Relaxed crystal structures

Zn3Al2Ge3P8 (I-43m), relaxed in r2SCAN+rVV10:
{"group": "I-43m", "cell": {"a": 10.862}, "sites": [["Ge", "12d", 0.25, 0.5, 0], ["Zn", "12e", 0.2451, 0, 0], ["Al", "8c", 0.2423, 0.2423, 0.2423], ["P", "8c", 0.1229, 0.1229, 0.1229], ["P", "24g", 0.3751, 0.3751, 0.1241]]}

Cu4Al6P16S (Fd-3m), relaxed in r2SCAN+rVV10:
{"group": "Fd-3m", "origin": 1, "cell": {"a": 15.898}, "sites": [["S", "8a", 0, 0, 0], ["Cu", "32e", 0.9196, 0.9196, 0.9196], ["P", "96g", 0.1593, 0.1593, 0.004], ["Al", "48f", 0.3218, 0, 0], ["P", "32e", 0.6662, 0.6662, 0.6662]]}

InAlP2 (F-43m), relaxed in r2SCAN+rVV10:
{"group": "F-43m", "cell": {"a": 11.351}, "sites": [["Al", "16e", 0.1251, 0.1251, 0.1251], ["In", "16e", 0.6259, 0.6259, 0.6259], ["P", "4a", 0, 0, 0], ["P", "4b", 0.5, 0.5, 0.5], ["P", "24g", 0.0112, 0.25, 0.25]]}

CuAl4Ge4P7 (F-43m), relaxed in r2SCAN+rVV10:
{"group": "F-43m", "cell": {"a": 10.942}, "sites": [["Al", "16e", 0.1247, 0.1247, 0.1247], ["Ge", "16e", 0.6174, 0.6174, 0.6174], ["P", "4a", 0, 0, 0], ["Cu", "4b", 0.5, 0.5, 0.5], ["P", "24g", -0.006, 0.25, 0.25]]}

NiZn6Al6Ge4P12 (I-43m), relaxed in r2SCAN:
{"group": "I-43m", "cell": {"a": 10.511}, "sites": [["Ni", "2a", 0, 0, 0], ["Al", "12d", 0.25, 0.5, 0], ["Zn", "12e", 0.2249, 0, 0], ["Ge", "8c", 0.2702, 0.2702, 0.2702], ["P", "24g", 0.125, 0.125, 0.3619]]}

CuAlP4 (P41), relaxed in r2SCAN:
{"group": "P4_1", "cell": {"a": 5.003, "c": 18.155}, "sites": [["Al", "4a", 0.1639, 0.1338, 0.0503], ["Cu", "4a", 0.6401, 0.6487, 0.9473], ["P", "4a", 0.0092, 0.4895, 0.127], ["P", "4a", 0.97, 0.4809, 0.8758], ["P", "4a", 0.8211, 0.7943, 0.0532], ["P", "4a", 0.3181, 0.3251, 0.9383]]}

CuAl4P7 (I41/a), relaxed in r2SCAN+rVV10:
{"group": "I4_1/a", "origin": 1, "cell": {"a": 7.263, "c": 18.219}, "sites": [["Cu", "4a", 0, 0, 0], ["P", "4b", 0, 0, 0.5], ["P", "8e", 0, 0, 0.2529], ["P", "16f", 0.2525, 0.0747, 0.068], ["Al", "16f", 0.259, 0.4027, 0.0723]]}

CuAlP4 (P42/n), relaxed in r2SCAN+rVV10:
{"group": "P4_2/n", "origin": 1, "cell": {"a": 5.014, "c": 8.978}, "sites": [["Al", "2a", 0, 0, 0], ["Cu", "2b", 0, 0, 0.5], ["P", "8g", 0.3487, 0.179, 0.1486]]}

ZnP2 (P42/ncm), relaxed in r2SCAN+rVV10:
{"group": "P4_2/ncm", "origin": 2, "cell": {"a": 5.068, "c": 9.001}, "sites": [["Zn", "4b", 0.75, 0.25, 0.75], ["P", "8i", 0.0881, 0.0881, 0.099]]}

CuAlP4 (P21/c), relaxed in r2SCAN:
{"group": "P2_1/c", "cell": {"a": 8.706, "b": 7.157, "c": 7.472, "beta": 102.39}, "sites": [["Al", "4e", 0.0911, 0.7488, 0.3973], ["Cu", "4e", 0.3929, 0.0954, 0.2245], ["P", "4e", 0.386, 0.4209, 0.2196], ["P", "4e", 0.0777, 0.2566, 0.3948], ["P", "4e", 0.2479, 0.0217, 0.4385], ["P", "4e", 0.254, 0.4825, 0.4364]]}

CuAlP4 (P21/c), relaxed in r2SCAN:
{"group": "P2_1/c", "cell": {"a": 8.641, "b": 7.243, "c": 7.449, "beta": 102.48}, "sites": [["Cu", "4e", 0.0848, 0.7495, 0.3894], ["Al", "4e", 0.3807, 0.0905, 0.2182], ["P", "4e", 0.3763, 0.424, 0.2129], ["P", "4e", 0.0655, 0.2591, 0.3976], ["P", "4e", 0.2228, 0.0161, 0.4356], ["P", "4e", 0.2314, 0.4904, 0.4222]]}

CuZn2AlP8 (P21/c), relaxed in r2SCAN+rVV10:
{"group": "P2_1/n", "cell": {"a": 17.415, "b": 7.218, "c": 7.453, "beta": 102.36}, "sites": [["Zn", "4e", 0.7926, 0.7607, 0.3957], ["Zn", "4e", 0.7924, 0.7652, 0.8953], ["Cu", "4e", 0.9468, 0.0939, 0.2244], ["Al", "4e", 0.946, 0.3966, 0.7238], ["P", "4e", 0.7883, 0.2576, 0.395], ["P", "4e", 0.7881, 0.2467, 0.8944], ["P", "4e", 0.8714, 0.026, 0.4325], ["P", "4e", 0.8677, 0.4866, 0.9431], ["P", "4e", 0.8709, 0.4901, 0.4251], ["P", "4e", 0.8742, 0.023, 0.9393], ["P", "4e", 0.9411, 0.4113, 0.2183], ["P", "4e", 0.9404, 0.0647, 0.7181]]}

LiAlP4 (P41), relaxed in r2SCAN:
{"group": "P4_1", "cell": {"a": 5.129, "c": 18.583}, "sites": [["Al", "4a", 0.1861, 0.1289, 0.052], ["Li", "4a", 0.6411, 0.6168, 0.952], ["P", "4a", 0.0328, 0.4833, 0.1267], ["P", "4a", 0.9776, 0.445, 0.8721], ["P", "4a", 0.8538, 0.793, 0.0567], ["P", "4a", 0.3021, 0.2835, 0.9351]]}

Zn3Ga6Al4Ge3P16 (P-43n), relaxed in r2SCAN+rVV10:
{"group": "P-43n", "cell": {"a": 10.866}, "sites": [["Ge", "6c", 0.25, 0.5, 0], ["Zn", "6d", 0.25, 0, 0.5], ["Ga", "12f", 0.2508, 0, 0], ["Al", "8e", 0.2497, 0.2497, 0.2497], ["P", "8e", 0.1248, 0.1248, 0.1248], ["P", "24i", 0.3736, 0.3762, 0.1239]]}
